Relaxed point defects in SrCa2O3 (P-3m1)

Each is one defect in a periodic cell, named by the atoms that it adds and removes. Nearby atoms may have rearranged, and its site needn't be the most stable one. Unless it was free, the lattice is the bulk crystal's, which may come from another functional.

One O vacancy (Ca24O35Sr12), relaxed in r2SCAN:
71
Lattice="6.9479 0 -8.536 -3.474 6.0171 -8.536 0 0 25.6081" pbc="T T T"
Ca 3.473 3.951 -11.407
O 1.729 5.006 -10.062
O 5.2 1.006 -7.01
O 0.009 4.006 -7.002
O 3.476 4.012 -7.001
Ca -1.685 4.983 -5.665
Ca 3.479 2.001 -5.632
Ca 1.749 5.013 -5.635
O 1.737 3.009 -4.268
Ca 1.725 1.004 -2.901
Ca 5.159 1.034 -2.871
Ca -0.005 4.016 -2.904
Ca 3.467 4.02 -2.906
O -0.002 2.005 -1.535
O 3.465 2.011 -1.534
O -1.726 5.011 -1.526
O 1.738 5.02 -1.539
Sr 0 0 0.015
Sr 3.474 0 0
Sr -1.737 3.009 0
Sr 1.737 3.015 -0.008
Sr 5.206 3.012 0.008
O 1.745 1.011 1.526
O 5.21 1.001 1.535
O 0.001 4.022 1.534
O 3.469 4.015 1.539
Ca 3.468 2.004 2.904
Ca 0.001 2.066 2.871
Ca -1.742 5.026 2.901
Ca 1.741 5.025 2.906
O 3.495 0 4.267
O -1.748 3.026 4.267
O 1.747 3.027 4.269
Ca 5.222 1.004 5.63
Ca -0.001 4.005 5.632
Ca 3.481 4.021 5.635
Ca 1.79 1.033 5.665
O -0.003 2.017 7.01
O 3.483 2.01 7.002
O -1.743 5.012 6.997
O 1.738 5.013 7.001
Sr 0 0 8.521
Sr 3.479 0.003 8.545
Sr 1.737 3.009 8.536
Sr -0.005 6.014 8.528
O 1.736 1.004 10.072
O 5.217 1.005 10.075
O -0.009 4.007 10.07
O 3.477 4 10.062
Ca -0.007 1.996 11.437
Ca 3.475 2.012 11.44
Ca -1.748 5.013 11.442
Ca 1.684 4.985 11.407
O 0 0 12.802
O 3.474 0 12.804
O -1.737 3.009 12.804
O 1.727 2.99 12.803
Ca 1.733 0.992 14.166
Ca 5.216 0.991 14.171
Ca 0.006 4.013 14.168
O 0.005 2.002 15.533
O 3.473 1.996 15.538
O -1.736 5.016 15.537
Sr 0 0 17.072
Sr -1.732 3.005 17.064
Sr 1.737 3.002 17.081
O 1.736 0.997 18.611
Ca 0.007 1.997 19.978
O 0 0 21.343
O 3.453 0 21.341
O -1.726 2.991 21.341
